Relaxed crystal structures

YPd2Al (Fm-3m), relaxed in r2SCAN:
{"group": "Fm-3m", "cell": {"a": 6.59}, "sites": [["Pd", "8c", 0.25, 0.25, 0.25], ["Y", "4a", 0, 0, 0], ["Al", "4b", 0.5, 0.5, 0.5]]}

PdBe (Pm-3m), relaxed in LDA:
{"group": "Pm-3m", "cell": {"a": 2.773}, "sites": [["Pd", "1a", 0, 0, 0], ["Be", "1b", 0.5, 0.5, 0.5]]}

Pd2TiAl (Fm-3m), relaxed in r2SCAN:
{"group": "Fm-3m", "cell": {"a": 6.211}, "sites": [["Pd", "8c", 0.25, 0.25, 0.25], ["Ti", "4a", 0, 0, 0], ["Al", "4b", 0.5, 0.5, 0.5]]}
